Relaxed structures: amorphous SiO2/HfO2 with an oxide layer of 75% Al and 25% Mg

Each slab has the added oxide between SiO2 below and HfO2 above. Learned potentials melted, quenched and relaxed it. DFT then relaxed only its middle, for up to 12 steps.

A slab (Al6Hf24Mg2O107Si24), relaxed in r2SCAN:
163
Lattice="10.5 0 0 0 10.5 0 0 0 28" pbc="T T F"
O 8.869 8.301 5.071
O 10.175 5.834 5.192
O 0.759 0.532 5.329
O 6.502 7.397 5.318
O 6.655 10.052 5.321
O 0.396 3.266 5.374
O 6.299 2.237 5.458
O 8.28 4 5.473
O 0.887 8.255 5.633
Si 7.415 8.677 5.715
Si 10.03 7.358 5.759
Si 9.808 4.388 5.867
O 5.803 4.938 5.87
Si 6.811 3.659 6.064
Si 0.844 1.93 6.179
Si 6.358 0.833 6.302
Si 0.954 9.727 6.314
Si 6.037 6.415 6.513
O 2.39 1.992 6.742
O 4.859 0.7 7.018
O 2.43 9.941 6.982
O 7.738 0.859 7.201
O 4.779 7.23 7.155
O 9.678 7.114 7.322
O 10.159 9.803 7.336
O 10.222 1.77 7.379
O 7.6 8.695 7.358
Si 3.263 0.778 7.453
O 9.866 4.404 7.482
O 6.827 3.411 7.661
O 7.197 6.24 7.672
Si 9.21 0.554 7.848
Si 8.287 7.394 8.09
O 2.878 5.903 8.223
O 4.265 3.652 8.48
Si 3.914 7.117 8.498
O 1.589 3.718 8.722
Si 5.849 3.25 8.947
Si 10.494 4.043 8.965
Si 2.971 4.446 8.958
O 3.192 0.643 9.068
O 3.146 8.457 9.14
O 9.241 0.158 9.392
O 0.173 8.095 9.377
O 6.195 1.822 9.616
O 7.984 7.768 9.643
O 4.973 6.714 9.656
Si 10.238 9.461 9.965
Si 2.775 9.849 9.984
O 10.011 2.915 10.064
O 6.136 4.394 10.07
O 10.401 5.206 10.122
O 1.148 10.189 10.426
O 3.466 4.739 10.52
Si 5.008 5.423 10.6
Mg 0.914 6.799 10.552
O 6.665 9.981 10.783
Si 7.672 8.728 10.922
Si 6.513 1.128 11.107
O 9.228 9.309 11.314
O 3.478 9.922 11.416
Si 10.2 3.832 11.509
O 2.436 6.737 11.826
O 7.868 1.561 11.86
O 5.295 1.622 12.02
O 1.276 4.144 12.073
O 5.162 5.672 12.142
Mg 0.054 0.658 12.213
O 8.755 4.328 12.171
O 0.202 7.372 12.236
O 7.472 7.742 12.196
Al 2.866 5.12 12.442
O 10.207 2.497 12.674
O 1.92 1.047 12.909
Si 2.902 10.207 12.941
Al 8.357 2.718 13.112
O 3.535 3.545 13.104
Hf 7.022 5.681 13.12
Al 5.103 2.724 13.344
Si 1.553 7.318 13.276
Hf 9.297 8.217 13.344
Al 1.728 2.829 13.378
O 2.125 8.868 13.373
O 6.708 3.654 13.611
O 9.809 10.16 13.678
O 2.321 5.985 14.042
O 8.679 6.323 14.001
O 4.077 10.481 13.961
O 5.964 6.319 14.546
O 0.378 7.499 14.578
O 8.397 1.973 14.839
O 5.368 1.947 14.933
O 1.523 3.504 14.943
Si 4.923 0.367 15.286
O 8.607 8.573 15.33
O 6.197 9.876 15.311
Hf 9.24 0.188 15.514
Al 2.016 5.031 15.574
Hf 9.477 6.446 15.836
Al 5.136 6.085 16.021
Hf 6.997 3.022 16.089
O 8.444 4.734 16.186
O 3.54 5.384 16.452
O 0.341 0.287 16.571
O 4.042 0.255 16.621
O 0.737 5.722 16.657
Hf 7.013 8.624 16.658
O 5.891 4.604 16.751
O 5.473 7.473 17.004
O 8.056 10.337 17.151
O 6.154 1.792 17.398
O 8.244 7.013 17.366
O 8.129 3.043 17.977
Hf 7.88 5.095 18.215
O 0.695 8.198 18.179
O 3.775 2.852 18.294
Hf 4.282 4.658 18.346
Hf 0.783 10.132 18.38
Hf 4.37 0.992 18.452
Hf 7.746 1.163 18.685
Hf 0.852 6.322 18.677
O 2.616 0.071 19.047
O 9.668 5.331 19.093
O 2.559 5.41 19.087
O 6.087 0.056 19.152
O 9.559 0.214 19.166
O 6.096 5.071 19.166
O 0.831 1.373 20.784
O 4.334 1.368 20.783
O 7.839 1.372 20.788
O 0.835 6.623 20.796
O 4.337 6.618 20.793
O 7.842 6.621 20.792
O 0.838 4.096 20.992
O 4.334 4.092 20.982
O 7.839 4.095 20.987
O 0.838 9.343 20.984
O 4.339 9.341 20.978
O 7.843 9.344 20.981
Hf 2.587 5.21 21.279
Hf 6.087 5.209 21.273
Hf 9.588 5.212 21.28
Hf 2.589 10.458 21.264
Hf 6.09 10.459 21.267
Hf 9.59 10.463 21.27
Hf 0.836 2.62 22.374
Hf 4.335 2.621 22.369
Hf 7.837 2.623 22.374
Hf 0.839 7.877 22.379
Hf 4.34 7.875 22.373
Hf 7.841 7.875 22.374
O 2.584 1.327 22.735
O 6.086 1.328 22.74
O 9.586 1.33 22.744
O 6.092 6.579 22.744
O 2.588 3.769 22.806
O 6.083 3.769 22.797
O 9.586 3.772 22.806
O 2.589 6.582 22.75
O 9.588 6.582 22.754
O 2.592 9.024 22.797
O 6.09 9.021 22.795
O 9.59 9.026 22.802

A slab (Al6Hf24Mg2O107Si24), relaxed in r2SCAN:
163
Lattice="10.5 0 0 0 10.5 0 0 0 28" pbc="T T F"
O 4.819 0.511 5.107
O 2.461 5.691 5.27
O 5.513 8.206 5.259
O 10.147 10.12 5.347
O 2.208 0.648 5.435
O 5.112 5.533 5.447
O 7.657 6.452 5.412
O 1.726 8.403 5.374
O 7.354 10.024 5.375
O 3.628 3.132 5.461
O 10.402 6.494 5.641
Si 5.764 9.775 5.702
Si 3.611 1.467 5.783
Si 3.704 4.766 5.873
Si 6.106 6.777 5.85
Si 1.471 6.856 5.908
Si 1.202 9.896 5.853
Si 8.765 9.824 6.191
Si 8.962 6.721 6.383
O 8.879 8.307 6.787
O 5.441 9.821 7.309
O 8.666 0.412 7.381
O 3.866 1.414 7.384
O 8.414 3.063 7.529
O 3.632 4.993 7.494
O 1.766 6.825 7.517
O 6.324 6.992 7.456
O 1.096 9.805 7.458
O 8.94 5.704 7.662
Si 5.03 0.634 8.2
Si 7.987 1.631 8.178
O 6.371 1.542 8.251
Si 3.048 6.274 8.339
Si 8.961 4.293 8.459
O 4.09 7.516 8.537
O 0.04 3.918 8.819
Si 5.676 7.299 8.925
Si 1.002 10.183 9.013
O 0.853 1.317 9.067
O 8.898 1.69 9.507
Si 10.374 2.441 9.601
O 6.527 8.535 9.557
O 10.409 9.166 9.637
O 4.653 0.488 9.738
O 2.416 5.781 9.712
O 2.328 10.075 9.928
O 8.334 4.378 10.002
O 5.602 6.129 10.092
Si 3.363 0.576 10.687
O 2.897 2.154 11.019
Si 10.167 8.465 11.103
Si 6.979 8.713 11.136
O 10.2 2.813 11.184
Si 1.988 6.16 11.209
O 0.678 7.127 11.272
O 8.547 8.171 11.25
Si 8.616 3.48 11.372
O 4.342 4.435 11.441
O 7.4 2.427 11.467
Si 4.971 6.016 11.637
O 6.877 10.276 11.605
O 3.417 6.843 11.813
Si 3.074 3.572 11.878
O 1.782 4.642 11.85
O 5.802 7.89 11.918
O 3.638 10.434 12.123
O 0.136 9.532 12.184
Si 7.178 1.151 12.47
Mg 4.108 8.601 12.643
O 9.004 4.043 12.839
O 5.593 5.725 13.142
Al 10.052 0.151 13.349
O 8.531 0.895 13.281
Mg 2.558 1.053 13.36
O 0.641 1.535 13.422
O 2.982 3.032 13.429
Al 10.426 3.16 13.398
O 6.058 1.624 13.508
O 2.18 5.856 14.511
O 4.587 8.077 14.539
O 2.59 9.978 14.492
O 7.396 7.611 14.72
O 10.12 9.671 14.824
O 0.472 3.79 14.947
Hf 5.832 6.575 14.888
O 10.142 6.835 15.026
Al 5.739 1.973 15.163
Hf 2.746 4.079 15.232
O 4.765 3.482 15.362
Al 3.992 9.444 15.413
Si 1.15 6.592 15.521
Al 1.23 9.56 15.481
O 4.914 0.444 15.552
Hf 8.935 8.196 15.787
O 1.732 7.997 16.047
O 6.782 2.196 16.685
O 6.376 5.608 16.73
O 2.053 2.931 16.785
O 3.644 5.347 16.773
O 1.046 5.618 16.87
O 1.458 10.49 16.915
Hf 0.088 3.734 16.991
O 6.942 9.525 16.984
O 9.749 1.947 17.114
O 3.979 9.11 17.158
Hf 5.14 4.004 17.392
O 9.711 9.345 17.393
O 8.671 7.196 17.541
Hf 5.286 0.231 17.589
O 4.466 2.111 17.567
Al 10.383 0.439 17.822
O 8.897 4.211 18.03
Hf 7.967 2.244 18.401
Hf 7.565 5.842 18.43
Hf 2.406 9.406 18.447
Hf 2.404 5.584 18.479
Hf 2.783 2.218 18.626
Hf 8.004 9.212 18.57
O 1.145 3.994 18.917
O 6.525 3.975 18.947
O 3.751 4.077 18.931
O 1.788 7.504 18.943
O 3.72 0.339 18.965
O 8.985 0.566 18.962
O 1.187 0.649 19.085
O 6.564 0.615 19.061
O 6.661 7.553 19.099
O 2.467 2.283 20.662
O 7.72 2.283 20.68
O 2.463 5.781 20.661
O 7.715 5.786 20.679
O 2.469 9.296 20.663
O 7.724 9.293 20.68
O 5.194 2.285 20.872
O 10.438 2.283 20.866
O 5.189 5.787 20.866
O 10.435 5.782 20.863
O 5.195 9.288 20.871
O 10.441 9.284 20.868
Hf 1.055 0.535 21.148
Hf 1.051 4.033 21.146
Hf 1.05 7.534 21.144
Hf 6.309 0.536 21.165
Hf 6.305 4.035 21.162
Hf 6.304 7.536 21.163
Hf 3.715 2.284 22.253
Hf 8.972 2.28 22.263
Hf 3.713 5.784 22.25
Hf 8.969 5.781 22.262
Hf 3.717 9.288 22.251
Hf 8.974 9.283 22.263
O 2.424 0.539 22.623
O 7.678 0.535 22.641
O 2.42 4.036 22.619
O 7.674 4.034 22.636
O 2.421 7.537 22.613
O 7.675 7.535 22.636
O 4.864 0.535 22.685
O 10.121 0.532 22.683
O 4.86 4.037 22.68
O 10.117 4.032 22.68
O 4.86 7.535 22.681
O 10.117 7.529 22.678

A slab (Al6Hf24Mg2O107Si24), relaxed in r2SCAN:
163
Lattice="10.5 0 0 0 10.5 0 0 0 28" pbc="T T F"
O 3.666 2.724 5.149
O 3.032 5.545 5.073
O 1.016 7.548 5.107
O 10.329 9.98 5.298
O 8.821 7.913 5.374
O 4.324 0.111 5.534
O 6.169 8.656 5.498
O 1.853 0.997 5.681
O 6.963 6.157 5.738
O 3.54 8.05 5.735
O 9.912 2.078 5.794
Si 3.625 4.202 5.839
Si 2.386 6.914 5.755
Si 10.304 8.427 5.776
Si 3.38 1.358 6.001
Si 7.364 7.682 6.041
Si 0.332 0.782 6.117
Si 4.714 9.126 6.079
O 7.902 3.769 6.226
O 5.187 4.408 6.207
O 10.488 4.592 6.518
Si 6.7 4.818 6.584
Si 9.413 3.357 6.662
O 2.556 3.998 7.063
O 1.871 6.428 7.238
O 10.494 8.426 7.406
Si 1.29 4.928 7.474
O 3.558 1.579 7.608
O 7.48 7.823 7.641
O 0.295 0.471 7.72
O 4.841 9.188 7.68
O 9.469 2.91 8.222
O 6.757 5.049 8.195
Si 10.331 9.633 8.496
O 4.723 3.605 8.822
O 5.477 0.905 9.05
Si 4.305 2.034 8.964
O 0.875 4.564 8.99
O 8.793 9.602 9.005
Si 7.717 8.404 9.142
Si 5.13 9.821 9.143
Si 6.128 4.203 9.391
Si 9.993 3.811 9.471
O 8.989 5.053 9.765
O 6.376 9.035 9.752
O 0.729 9.365 9.797
O 7.027 3.06 10.072
O 3.934 9.647 10.239
O 8.118 7.329 10.31
O 3.587 2 10.431
O 6.26 5.4 10.526
O 10.173 2.854 10.71
Si 7.884 5.778 10.693
Si 0.502 9.523 11.402
O 9.93 0.143 11.778
Al 7.063 3.401 11.781
Si 3.493 9.838 11.78
Al 9.889 1.831 12.049
Si 4.098 2.192 11.976
O 0.224 8.056 12.035
O 1.927 10.092 11.954
O 8.056 5.003 12.149
O 5.475 2.93 12.279
O 0.942 5.038 12.44
O 4.212 0.619 12.569
O 3.829 8.464 12.587
O 8.262 2.467 12.713
O 2.939 3.03 12.717
Al 0.646 6.696 12.928
O 0.383 2.707 13.251
Si 1.621 3.758 13.254
Mg 9.455 4.288 13.413
Si 3.482 7.738 13.979
O 2.003 6.998 14.067
O 4.548 6.544 14.172
O 8.644 0.466 14.387
Al 7.982 2.057 14.445
O 10.113 6.125 14.404
O 7.181 6.821 14.6
O 1.933 4.359 14.752
O 6.359 1.828 15.139
O 9.043 3.306 15.11
Si 5.811 6.181 15.124
Mg 5.006 0.291 15.204
O 3.417 8.857 15.153
O 6.114 4.616 15.303
O 9.219 8.564 15.297
Si 8.137 9.817 15.319
Al 1.182 5.903 15.391
Al 8.689 6.771 15.406
O 6.553 9.445 15.376
O 4.109 1.92 16.576
Hf 5.911 3.143 16.629
O 5.338 6.899 16.584
O 1.014 7.379 16.641
O 8.8 5.465 16.683
O 0.904 2.301 16.887
O 1.035 4.884 16.914
O 8.324 10.293 16.944
Hf 9.685 3.52 17.035
O 1.016 9.982 16.991
O 4.33 4.452 17.102
Hf 2.67 8.815 17.084
O 4.533 9.83 17.098
Hf 2.619 3.372 17.21
O 8.038 7.702 17.204
O 7.845 2.739 17.268
Hf 6.266 8.658 17.408
Hf 9.885 8.754 17.383
O 2.968 7.204 18.27
Hf 4.673 5.925 18.446
Hf 4.363 0.838 18.488
Hf 0.906 0.933 18.482
Hf 7.905 1.116 18.534
O 5.978 1.977 18.501
Hf 1.08 6.115 18.521
Hf 8.073 6.097 18.52
O 2.696 2.029 18.736
O 9.717 2.041 18.681
O 6.418 4.776 18.787
O 9.942 7.311 18.782
O 2.657 4.705 18.945
O 9.771 4.745 18.919
O 6.176 7.3 18.895
O 2.714 9.941 18.9
O 6.385 10.018 18.925
O 9.81 10.009 18.975
O 1.024 0.628 20.598
O 4.531 0.63 20.593
O 8.034 0.624 20.602
O 1.02 5.875 20.598
O 4.529 5.875 20.594
O 8.026 5.874 20.598
O 8.025 3.346 20.787
O 1.024 3.35 20.787
O 4.527 3.353 20.787
O 1.028 8.603 20.79
O 4.532 8.605 20.778
O 8.034 8.6 20.79
Hf 2.775 4.471 21.08
Hf 6.278 4.471 21.081
Hf 9.774 4.47 21.08
Hf 2.781 9.722 21.076
Hf 6.285 9.722 21.076
Hf 9.781 9.723 21.087
Hf 1.027 1.886 22.179
Hf 4.529 1.887 22.176
Hf 8.027 1.886 22.183
Hf 1.025 7.137 22.179
Hf 4.528 7.14 22.171
Hf 8.027 7.135 22.18
O 2.783 0.598 22.544
O 6.279 0.599 22.546
O 2.776 5.85 22.544
O 9.782 0.597 22.559
O 2.776 3.039 22.607
O 6.276 3.04 22.611
O 9.775 3.038 22.608
O 6.279 5.849 22.55
O 9.775 5.846 22.55
O 2.782 8.289 22.601
O 6.276 8.29 22.602
O 9.778 8.287 22.615

A slab (Al6Hf24Mg2O107Si24), relaxed in r2SCAN:
163
Lattice="10.5 0 0 0 10.5 0 0 0 28" pbc="T T F"
O 9.397 2.346 5.049
O 0.727 4.237 5.082
O 8.346 4.826 5.056
O 1.41 1.772 5.518
Si 9.644 3.925 5.451
O 10.32 10.194 5.54
O 3.377 3.662 5.726
O 6.551 6.678 5.662
Si 10.37 1.303 5.835
Si 1.814 3.294 5.929
O 2.364 9.515 6.044
Si 7.235 5.285 6.172
O 6.019 4.172 6.317
O 4.699 8.564 6.268
Si 0.819 9.331 6.494
O 4.219 6.012 6.587
Si 4.443 4.417 6.71
Si 5.361 7.169 6.654
O 0.429 7.787 6.823
O 9.6 4.135 7.037
Si 3.451 9.07 7.172
O 9.992 1.498 7.416
O 1.483 3.366 7.527
O 7.773 5.666 7.682
O 2.749 7.837 8.009
O 0.869 9.965 7.994
O 4.112 3.984 8.235
Si 0.24 4.218 8.156
Si 1.226 7.245 8.171
O 5.928 7.349 8.182
O 4.053 10.207 8.175
O 0.948 5.666 8.267
Si 10.428 0.563 8.67
Si 6.809 6.165 8.907
O 5.424 2.061 9.018
Si 4.979 0.518 9.284
O 9.093 10.302 9.272
Si 5.12 3.602 9.407
O 6.295 4.696 9.364
O 0.652 7.907 9.491
O 10.091 3.677 9.588
O 6.45 10.379 9.596
O 0.769 1.197 9.836
Si 7.901 0.28 10.251
O 7.06 6.913 10.352
O 8.213 1.878 10.473
O 4.096 0.611 10.647
Si 9.318 3.02 10.883
O 4.546 3.842 10.881
Si 0.538 7.23 10.942
O 9.679 6.475 11.127
O 1.925 6.381 11.181
Al 1.347 1.566 11.365
O 2.146 3.075 11.423
O 4.561 6.708 11.439
Si 6.154 6.66 11.715
O 7.899 9.96 11.687
O 8.593 4.085 11.805
O 0.418 8.546 11.933
Mg 8.738 7.91 11.968
O 10.332 2.27 12.05
Si 3.511 3.546 12.055
Si 3.148 6.513 12.213
O 2.298 0.262 12.335
Si 3.953 0.717 12.265
O 6.613 5.352 12.467
O 6.602 7.903 12.677
O 4.08 2.234 12.845
Al 6.634 9.637 12.931
O 5.054 10.3 12.944
O 3.251 4.97 12.969
Al 1.678 9.117 13.001
Si 8.107 4.844 13.169
O 2.85 7.768 13.184
O 8.531 6.443 13.649
Al 10.364 2.744 13.811
O 9.644 4.312 14.091
O 7.261 3.88 14.233
O 9.448 1.45 14.506
O 0.801 9.187 14.469
O 7.517 9.476 14.469
O 1.441 2.996 14.688
O 4.678 3.922 15.042
O 2.724 0.523 15.104
Hf 7.672 7.427 15.144
Si 6.193 4.353 15.325
Hf 2.84 4.577 15.357
O 1.046 5.927 15.485
O 6.315 5.974 15.632
Hf 8.775 0.128 15.688
Al 10.054 4.922 15.718
Hf 0.884 7.947 15.903
O 9.293 8.476 15.968
O 5.113 9.887 16.21
Si 3.528 10.177 16.22
Hf 1.605 1.769 16.418
O 8.84 6.019 16.403
O 3.578 5.887 16.631
O 2.693 8.748 16.589
O 0.08 0.369 16.699
O 10.405 3.568 16.845
O 6.768 3.831 16.771
O 7.354 0.907 16.9
O 2.713 3.467 17.093
O 7.149 7.824 17.225
O 3.124 0.697 17.438
Al 9.012 7.886 17.838
Hf 7.19 5.695 17.878
O 0.355 8.24 17.854
Hf 6.233 9.661 17.875
Hf 6.857 2.433 18.338
Hf 3.751 5.031 18.36
O 8.615 9.498 18.472
O 1.098 1.764 18.591
O 5.032 3.411 18.578
O 4.687 8.809 18.621
Hf 10.49 10.283 18.638
Mg 3.779 1.946 18.673
O 8.198 4.002 18.741
Hf 2.809 8.278 18.7
Hf 10.034 3.17 18.762
O 5.404 6.034 18.887
O 5.571 0.908 18.965
O 8.934 1.508 18.997
O 2.221 6.305 19.017
O 8.657 6.554 18.977
O 1.775 9.757 19.368
O 0.003 2.516 20.685
O 3.509 2.512 20.682
O 7.009 2.514 20.683
O 0.001 7.767 20.697
O 3.508 7.764 20.694
O 7.009 7.766 20.696
O 0.011 5.24 20.89
O 3.511 5.239 20.886
O 7.012 5.239 20.888
O 0.01 10.488 20.883
O 3.51 10.485 20.88
O 7.011 10.486 20.883
Hf 1.76 1.101 21.166
Hf 5.262 1.1 21.166
Hf 8.76 1.104 21.168
Hf 1.76 6.353 21.18
Hf 5.262 6.352 21.179
Hf 8.76 6.356 21.183
Hf 0.011 3.764 22.272
Hf 3.511 3.763 22.269
Hf 7.012 3.763 22.271
Hf 0.009 9.02 22.278
Hf 3.51 9.019 22.275
Hf 7.01 9.018 22.277
O 1.759 2.47 22.636
O 5.26 2.47 22.638
O 8.759 2.471 22.643
O 1.758 7.724 22.65
O 1.764 4.911 22.703
O 5.261 4.91 22.701
O 8.762 4.912 22.704
O 5.259 7.723 22.651
O 8.758 7.724 22.658
O 1.761 10.166 22.697
O 5.259 10.166 22.698
O 8.761 10.167 22.7

A slab (Al6Hf24Mg2O107Si24), relaxed in r2SCAN:
163
Lattice="10.5 0 0 0 10.5 0 0 0 29" pbc="T T F"
O 9.19 0.723 5.482
O 6.332 1.3 5.462
O 3.861 0.31 5.625
O 1.359 10.039 5.708
O 3.289 8.157 5.888
O 3.444 5.372 6.041
Si 7.74 1.018 6.236
Si 4.929 1.329 6.315
Si 2.856 9.693 6.271
Si 10.483 0.13 6.353
O 4.402 2.863 6.395
Si 3.821 6.833 6.668
O 5.456 6.79 6.685
O 1.947 3.514 7.04
Si 3.469 4.04 6.991
O 7.414 4.981 6.954
O 7.447 10.14 7.018
O 8.003 7.577 7.051
O 0.426 1.409 7.223
O 7.867 2.301 7.223
O 9.841 3.925 7.189
O 9.927 9.384 7.227
Si 6.879 6.454 7.379
Si 0.567 2.962 7.615
Si 8.284 3.799 7.65
Si 8.409 9.022 7.656
O 5.157 0.792 7.849
O 3.045 9.826 7.901
O 3.082 6.84 8.146
O 3.98 4.497 8.496
O 5.314 8.679 8.669
Si 4.472 10.071 8.675
O 6.716 6.516 8.999
O 0.556 2.949 9.233
O 8.104 3.951 9.242
O 8.279 9.181 9.248
Si 3.358 5.782 9.277
O 1.956 5.262 9.81
Si 5.785 7.558 9.793
O 4.102 0.082 10.113
Si 1.446 3.773 10.348
O 4.353 6.709 10.316
O 5.718 2.963 10.438
Si 7.153 3.793 10.62
O 2.878 3.005 10.673
Si 8.401 8.431 10.755
O 9.503 7.165 10.945
O 6.743 8.043 10.972
Si 4.35 2.8 11.378
O 0.496 4.317 11.517
Si 3.507 0.062 11.601
O 1.918 0.455 11.633
O 8.203 3.037 11.558
O 6.681 5.084 11.587
Al 0.311 6.089 11.708
O 1.833 6.922 11.984
O 8.756 9.381 11.957
Al 3.467 7.389 12.099
O 4.29 1.382 12.201
O 3.747 9.104 12.198
O 10.029 1.401 12.321
O 4.501 3.987 12.462
Si 0.8 0.565 12.787
Si 8.894 2.42 12.841
Si 5.556 5.18 12.8
O 4.742 6.548 12.953
Mg 9.748 8.217 13.12
O 10.033 6.119 13.359
O 0.678 9.588 13.489
O 7.692 1.626 13.596
O 9.536 3.496 13.9
O 1.343 1.317 14.15
O 6.07 4.727 14.338
Si 9.803 5 14.501
O 3.367 3.321 14.787
O 8.878 8.231 14.852
Si 7.107 1.13 14.991
O 6.553 10.122 15.056
Al 5.011 3.535 15.152
O 3.634 9.314 15.198
Hf 1.743 9.9 15.244
O 5.747 1.941 15.419
O 0.697 4.837 15.426
O 8.568 5.392 15.499
Al 7.323 8.641 15.483
Hf 1.779 2.756 15.608
O 6.055 7.422 15.781
O 1.134 7.968 15.752
O 8.315 1.374 16.07
Al 4.484 8.181 16.209
Mg 4.446 0.554 16.263
O 2.507 0.989 16.322
Al 9.857 8.435 16.313
O 10.419 10.168 16.433
Hf 6.862 5.494 16.454
O 5.162 4.276 16.759
Hf 1.464 6.193 16.891
Si 9.548 0.922 17.023
O 3.478 6.982 17.05
O 8.112 8.939 17.068
O 0.119 2.173 17.152
O 2.386 3.854 17.317
O 10.263 7.258 17.548
O 4.795 9.414 17.518
O 7.52 4.162 17.945
O 0.222 4.976 18.206
O 7.071 6.765 18.209
O 4.335 1.587 18.277
O 8.885 0.657 18.463
Hf 4.068 3.601 18.518
Hf 0.594 3.236 18.843
Hf 7.464 8.829 18.9
O 1.959 6.474 19.047
Hf 3.803 7.178 19.143
O 4.856 5.448 19.22
O 6.51 0.224 19.329
Hf 7.554 1.98 19.325
Hf 4.445 10.315 19.284
Hf 7.111 5.239 19.528
Hf 10.386 6.67 19.454
O 2.887 8.995 19.592
O 9.271 2.943 19.793
O 2.371 3.305 19.78
O 5.982 3.263 19.8
O 5.567 8.432 19.799
O 9.178 8.383 19.795
O 8.984 5.552 20.065
O 0.505 1.868 21.438
O 4.002 1.869 21.44
O 7.504 1.868 21.439
O 0.506 7.119 21.442
O 4.003 7.118 21.443
O 7.501 7.12 21.443
O 0.503 4.39 21.631
O 4.003 4.391 21.635
O 7.504 4.391 21.634
O 0.503 9.64 21.633
O 4.006 9.643 21.632
O 7.502 9.64 21.636
Hf 2.252 3.272 21.924
Hf 5.753 3.273 21.924
Hf 9.253 3.272 21.923
Hf 2.254 8.523 21.926
Hf 5.752 8.521 21.929
Hf 9.253 8.522 21.927
Hf 0.504 0.607 23.02
Hf 4.005 0.607 23.021
Hf 7.504 0.606 23.022
Hf 0.504 5.856 23.021
Hf 4.003 5.856 23.024
Hf 7.503 5.856 23.022
O 2.252 1.896 23.396
O 5.754 1.891 23.391
O 9.253 1.892 23.392
O 2.251 4.705 23.45
O 2.253 7.147 23.399
O 5.75 7.142 23.398
O 9.254 7.143 23.396
O 2.255 9.957 23.449
O 5.754 4.701 23.453
O 9.254 4.703 23.451
O 5.752 9.95 23.458
O 9.254 9.953 23.454

A slab (Al6Hf24Mg2O107Si24), relaxed in r2SCAN:
163
Lattice="10.5 0 0 0 10.5 0 0 0 28" pbc="T T F"
O 3.067 4.83 5.161
O 4.667 7.1 5.229
O 5.625 4.54 5.281
O 2.52 8.545 5.356
O 5.421 1.825 5.542
O 1.335 2.779 5.571
O 0.708 10.421 5.614
Si 4.436 5.567 5.675
O 0.04 7.7 5.691
O 4.965 9.688 5.674
O 9.241 5.176 5.802
O 7.597 3.036 6.04
Si 4.02 8.399 5.966
O 3.071 0.876 6.062
Si 5.995 3.208 6.146
Si 1.106 8.886 6.074
Si 1.522 1.25 6.177
Si 2.011 4.146 6.203
Si 4.64 0.647 6.308
Si 10.241 6.297 6.469
O 1.077 5.396 6.657
Si 8.636 4.002 6.771
O 4.352 5.691 7.296
O 9.753 3.099 7.512
O 2.792 3.655 7.556
O 3.855 8.33 7.595
O 1.115 1.322 7.722
O 5.402 3.393 7.67
O 1.316 8.785 7.7
O 5.012 0.699 7.892
O 7.817 4.798 7.927
O 9.558 6.74 7.888
Si 4.153 4.334 8.155
Si 10.461 2.067 8.53
Si 2.661 8.774 8.618
Si 8.626 5.834 8.857
O 2.904 10.243 9.159
Si 4.184 0.696 9.266
O 9.501 1.081 9.36
O 7.769 7.003 9.61
O 3.589 2.137 9.746
O 0.879 2.83 9.668
O 4.216 4.851 9.684
O 2.349 7.793 9.847
O 9.13 4.813 10.072
O 5.263 10.403 10.144
Si 2.149 2.364 10.584
O 7.637 0.603 10.975
Si 9.224 0.929 10.964
Si 7.24 7.19 11.121
Si 4.531 5.473 11.156
O 5.893 6.33 11.223
Si 6.326 10.275 11.301
O 1.962 1.009 11.356
Si 2.193 7.519 11.437
Si 8.923 4.055 11.524
O 6.73 8.698 11.564
O 9.238 2.432 11.681
O 2.287 3.56 11.677
O 3.305 6.386 11.712
O 0.659 7.059 11.784
O 10.134 10.44 11.831
O 8.488 6.92 12.148
O 4.698 4.256 12.204
O 7.476 4.255 12.173
O 2.412 8.868 12.322
Al 1.334 10.337 12.401
O 10.074 4.763 12.463
O 5.412 0.186 12.58
Si 9.965 6.387 12.64
Si 3.361 3.585 12.886
O 3.808 2.096 13.308
Mg 8.243 1.824 13.738
Mg 6.391 8.991 13.657
O 7.622 10.463 13.708
Si 5.128 1.302 13.776
Al 6.906 4.165 13.867
O 6.306 2.419 13.993
O 1.742 10.497 14.136
O 2.954 4.441 14.18
O 4.863 7.964 14.195
O 10.105 6.491 14.253
O 8.523 3.789 14.562
Hf 3.354 9.127 14.623
O 0.739 2.466 14.716
O 5.769 5.237 14.682
O 9.981 9.379 14.9
O 4.765 0.318 15.005
O 1.948 7.724 15.003
Hf 10.437 4.134 15.117
Al 0.466 0.687 15.186
Al 0.194 7.854 15.215
Al 8.307 9.902 15.194
O 9.195 1.152 15.282
Al 4.23 4.667 15.348
O 7.291 8.351 15.327
Hf 5.895 7.157 16.079
O 4.448 3.343 16.482
O 1.044 5.372 16.475
O 3.784 8.521 16.531
O 3.949 5.872 16.635
O 7.579 0.067 16.797
O 7.185 5.894 16.832
O 0.409 0.385 16.996
O 10.028 3.375 17.029
O 0.364 7.877 16.973
Hf 2.264 7.119 17.063
Hf 9.023 1.615 17.216
Hf 5.415 1.775 17.354
O 7.386 2.781 17.451
O 3.722 0.672 17.55
O 5.864 8.315 17.9
Hf 0.605 4.561 18.323
Hf 7.316 4.677 18.339
Hf 4.12 9.5 18.347
Hf 3.894 4.368 18.38
Hf 0.226 9.383 18.36
O 2.159 3.369 18.507
O 2.202 8.73 18.544
Hf 7.424 9.435 18.481
O 9.044 8.404 18.653
O 5.257 2.972 18.846
O 2.2 5.941 18.809
O 5.806 0.297 18.896
O 9.152 0.518 18.91
O 9.169 5.316 18.88
O 5.588 5.604 18.94
O 0.41 4.548 20.53
O 3.907 4.546 20.531
O 7.407 4.547 20.529
O 0.409 9.798 20.528
O 3.907 9.796 20.529
O 7.409 9.797 20.526
O 0.41 1.825 20.723
O 3.909 1.824 20.723
O 7.408 1.824 20.722
O 0.409 7.074 20.723
O 3.909 7.073 20.726
O 7.41 7.073 20.722
Hf 2.158 0.711 21.013
Hf 5.658 0.711 21.012
Hf 9.159 0.712 21.011
Hf 2.158 5.96 21.015
Hf 5.659 5.96 21.014
Hf 9.159 5.96 21.014
Hf 0.41 3.296 22.112
Hf 3.909 3.296 22.114
Hf 7.409 3.296 22.113
Hf 0.409 8.547 22.113
Hf 3.91 8.546 22.113
Hf 7.41 8.546 22.11
O 2.16 2.149 22.537
O 9.158 2.149 22.536
O 5.659 2.15 22.537
O 2.156 4.591 22.489
O 5.658 4.592 22.488
O 9.159 4.59 22.486
O 2.159 7.4 22.538
O 5.66 7.401 22.536
O 9.159 7.399 22.538
O 2.157 9.841 22.486
O 5.66 9.842 22.486
O 9.157 9.84 22.483
